Relaxed structures from a DFT study of the reaction Mg* + GeCl4(g) → [1 Ge in Mg's place, with 2 Cl adsorbed]* + MgCl2(g) at a top Mg atom (originally bonded to 5 O) on bare MgO(100)

They can include metastable forms and reference structures, such as a clean host or a free molecule. Learned potentials proposed many of the starting structures, and made any amorphous part.

A slab (Cl2GeMg47O48), relaxed in r2SCAN+rVV10 with the first 32 atoms held:
98
Lattice="11.8655 0 0 0 11.8655 0 0 0 25" pbc="T T F"
O 1.464 1.476 6
O 4.431 1.476 6
O 7.397 1.476 6
O 10.364 1.476 6
Mg 2.948 2.96 6.04
Mg 5.915 2.96 6.04
Mg 8.881 2.96 6.04
Mg 11.847 2.96 6.04
O 1.464 4.442 6
O 4.431 4.442 6
O 7.397 4.442 6
O 10.364 4.442 6
Mg 2.948 5.926 6.04
Mg 5.915 5.926 6.04
Mg 8.881 5.926 6.04
Mg 11.847 5.926 6.04
O 1.464 7.408 6
O 4.431 7.408 6
O 7.397 7.408 6
O 10.364 7.408 6
Mg 2.948 8.892 6.04
Mg 5.915 8.892 6.04
Mg 8.881 8.892 6.04
Mg 11.847 8.892 6.04
O 1.464 10.375 6
O 4.431 10.375 6
O 7.397 10.375 6
O 10.364 10.375 6
Mg 2.948 11.859 6.04
Mg 5.915 11.859 6.04
Mg 8.881 11.859 6.04
Mg 11.847 11.859 6.04
O 2.956 0.003 8.13
Mg 1.469 1.487 8.124
Mg 4.424 1.477 8.1
Mg 7.405 1.469 8.088
Mg 10.371 1.479 8.116
O 2.955 2.955 8.119
O 8.881 2.957 8.112
O 11.841 2.953 8.124
Mg 7.397 4.45 8.1
Mg 10.371 4.445 8.118
Mg 1.479 4.462 8.136
Mg 4.411 4.462 8.113
O 2.956 5.918 8.127
O 5.918 5.918 8.119
O 8.87 5.918 8.13
O 11.835 5.926 8.118
Mg 1.476 7.397 8.135
Mg 4.411 7.394 8.136
Mg 7.386 7.405 8.124
Mg 10.372 7.411 8.119
O 2.948 8.904 8.117
O 5.92 8.898 8.124
O 8.875 8.892 8.124
O 11.84 8.899 8.111
Mg 1.462 10.367 8.119
Mg 4.428 10.368 8.118
Mg 7.395 10.368 8.116
Mg 10.37 10.369 8.117
O 5.916 11.858 8.111
O 8.876 11.863 8.129
O 11.847 11.864 8.124
O 5.928 2.946 8.182
O 7.304 1.57 10.149
O 1.493 1.473 10.245
O 10.339 1.47 10.241
O 4.547 1.566 10.173
Mg 2.923 2.999 10.243
Mg 8.908 2.961 10.197
Mg 11.856 2.973 10.213
O 4.597 4.277 10.151
O 7.307 4.327 10.172
O 1.449 4.432 10.191
O 10.329 4.447 10.238
Mg 11.857 5.934 10.221
Mg 5.875 5.951 10.243
Mg 8.91 5.958 10.203
O 1.429 7.445 10.201
O 4.441 7.424 10.191
O 7.401 7.381 10.245
O 10.356 7.414 10.23
Mg 2.939 8.882 10.221
Mg 5.901 8.884 10.212
Mg 8.884 8.886 10.208
Mg 11.848 8.891 10.206
O 1.46 10.383 10.23
O 4.426 10.41 10.238
O 7.404 10.4 10.241
O 10.365 10.374 10.233
Mg 2.915 11.829 10.203
Mg 5.913 11.831 10.197
Mg 8.917 11.822 10.197
Mg 11.853 11.855 10.208
Ge 5.925 2.949 10.31
Mg 2.868 6.005 10.504
Cl 6.004 2.871 12.54
Cl 3.107 5.761 12.796

A slab (Cl2GeMg47O48), relaxed in r2SCAN+rVV10 with the first 32 atoms held:
98
Lattice="11.8655 0 0 0 11.8655 0 0 0 25" pbc="T T F"
O 1.464 1.476 6
O 4.431 1.476 6
O 7.397 1.476 6
O 10.364 1.476 6
Mg 2.948 2.96 6.04
Mg 5.915 2.96 6.04
Mg 8.881 2.96 6.04
Mg 11.847 2.96 6.04
O 1.464 4.442 6
O 4.431 4.442 6
O 7.397 4.442 6
O 10.364 4.442 6
Mg 2.948 5.926 6.04
Mg 5.915 5.926 6.04
Mg 8.881 5.926 6.04
Mg 11.847 5.926 6.04
O 1.464 7.408 6
O 4.431 7.408 6
O 7.397 7.408 6
O 10.364 7.408 6
Mg 2.948 8.892 6.04
Mg 5.915 8.892 6.04
Mg 8.881 8.892 6.04
Mg 11.847 8.892 6.04
O 1.464 10.375 6
O 4.431 10.375 6
O 7.397 10.375 6
O 10.364 10.375 6
Mg 2.948 11.859 6.04
Mg 5.915 11.859 6.04
Mg 8.881 11.859 6.04
Mg 11.847 11.859 6.04
Mg 1.444 1.494 8.136
Mg 4.415 1.473 8.098
Mg 7.413 1.473 8.098
Mg 10.384 1.494 8.136
O 2.961 2.959 8.112
O 8.868 2.959 8.112
O 11.847 2.959 8.116
Mg 1.444 4.425 8.136
Mg 4.415 4.446 8.098
Mg 7.413 4.446 8.098
Mg 10.384 4.425 8.136
O 2.964 5.927 8.126
O 5.914 5.924 8.116
O 8.865 5.927 8.125
O 11.847 5.931 8.12
Mg 1.455 7.406 8.12
Mg 4.428 7.409 8.117
Mg 7.4 7.409 8.117
Mg 10.373 7.406 8.12
O 2.954 8.892 8.123
O 5.914 8.892 8.133
O 8.875 8.892 8.123
O 11.847 8.892 8.114
Mg 1.456 10.378 8.12
Mg 4.428 10.375 8.117
Mg 7.401 10.375 8.117
Mg 10.373 10.377 8.12
O 2.964 11.857 8.125
O 5.914 11.86 8.116
O 8.865 11.857 8.125
O 11.847 11.853 8.12
O 5.914 2.959 8.198
Mg 11.848 0.015 10.234
O 1.519 1.442 10.197
O 10.31 1.442 10.197
O 4.547 1.587 10.171
O 7.281 1.587 10.17
Mg 2.893 2.959 10.228
Mg 8.935 2.959 10.228
O 4.547 4.331 10.17
O 7.282 4.332 10.17
O 1.519 4.477 10.196
O 10.309 4.476 10.197
Mg 5.914 5.945 10.198
Mg 11.847 5.903 10.235
Mg 2.899 5.964 10.202
Mg 8.928 5.963 10.202
O 1.461 7.421 10.231
O 4.428 7.384 10.243
O 7.4 7.384 10.243
O 10.367 7.42 10.231
Mg 2.933 8.892 10.208
Mg 5.914 8.892 10.213
Mg 8.895 8.891 10.207
Mg 11.847 8.892 10.208
O 1.461 10.364 10.231
O 4.428 10.399 10.243
O 7.401 10.4 10.243
O 10.368 10.363 10.23
Mg 2.9 11.821 10.202
Mg 5.914 11.839 10.198
Mg 8.929 11.82 10.201
Ge 5.914 2.959 10.306
Mg 11.847 2.959 10.513
Cl 5.914 2.958 12.545
Cl 11.853 2.966 12.842

A slab (Cl2GeMg47O48), relaxed in r2SCAN+rVV10 with the first 32 atoms held:
98
Lattice="11.8655 0 0 0 11.8655 0 0 0 25" pbc="T T F"
O 1.464 1.476 6
O 4.431 1.476 6
O 7.397 1.476 6
O 10.364 1.476 6
Mg 2.948 2.96 6.04
Mg 5.915 2.96 6.04
Mg 8.881 2.96 6.04
Mg 11.847 2.96 6.04
O 1.464 4.442 6
O 4.431 4.442 6
O 7.397 4.442 6
O 10.364 4.442 6
Mg 2.948 5.926 6.04
Mg 5.915 5.926 6.04
Mg 8.881 5.926 6.04
Mg 11.847 5.926 6.04
O 1.464 7.408 6
O 4.431 7.408 6
O 7.397 7.408 6
O 10.364 7.408 6
Mg 2.948 8.892 6.04
Mg 5.915 8.892 6.04
Mg 8.881 8.892 6.04
Mg 11.847 8.892 6.04
O 1.464 10.375 6
O 4.431 10.375 6
O 7.397 10.375 6
O 10.364 10.375 6
Mg 2.948 11.859 6.04
Mg 5.915 11.859 6.04
Mg 8.881 11.859 6.04
Mg 11.847 11.859 6.04
O 2.946 0.008 8.125
O 5.914 0.006 8.112
O 8.882 0.009 8.125
Mg 1.465 1.473 8.117
Mg 4.427 1.46 8.098
Mg 7.401 1.46 8.098
Mg 10.364 1.473 8.117
O 2.95 2.959 8.116
O 8.879 2.959 8.116
O 11.847 2.959 8.133
Mg 1.464 4.445 8.117
Mg 10.364 4.445 8.117
Mg 4.427 4.459 8.098
Mg 7.401 4.459 8.098
O 2.946 5.91 8.125
O 5.914 5.913 8.111
O 8.882 5.909 8.125
O 11.847 5.92 8.123
Mg 1.467 7.417 8.12
Mg 4.449 7.429 8.136
Mg 7.38 7.429 8.136
Mg 10.361 7.417 8.12
O 2.942 8.892 8.12
O 5.914 8.892 8.115
O 8.886 8.892 8.12
O 11.847 8.892 8.114
Mg 1.467 10.366 8.12
Mg 4.449 10.355 8.137
Mg 7.38 10.355 8.137
Mg 10.361 10.366 8.12
O 11.847 11.864 8.123
O 5.914 2.96 8.198
O 1.489 1.472 10.243
O 10.34 1.472 10.243
O 4.542 1.593 10.171
O 7.286 1.593 10.17
Mg 2.928 2.959 10.198
Mg 8.9 2.959 10.198
Mg 11.847 2.959 10.213
O 4.542 4.328 10.171
O 7.287 4.328 10.17
O 1.489 4.445 10.243
O 10.339 4.445 10.243
Mg 11.847 5.94 10.207
Mg 2.911 5.973 10.201
Mg 5.914 5.981 10.229
Mg 8.917 5.973 10.201
O 1.453 7.412 10.231
O 4.397 7.355 10.196
O 7.431 7.354 10.196
O 10.375 7.412 10.231
Mg 2.97 8.891 10.234
Mg 8.858 8.891 10.235
Mg 11.847 8.892 10.208
O 1.453 10.371 10.231
O 4.397 10.43 10.198
O 7.431 10.43 10.197
O 10.375 10.371 10.231
Mg 2.909 11.809 10.202
Mg 5.914 11.804 10.227
Mg 8.92 11.809 10.202
Mg 11.847 11.843 10.207
Ge 5.914 2.96 10.306
Mg 5.915 8.892 10.515
Cl 5.917 2.963 12.545
Cl 5.923 8.872 12.843
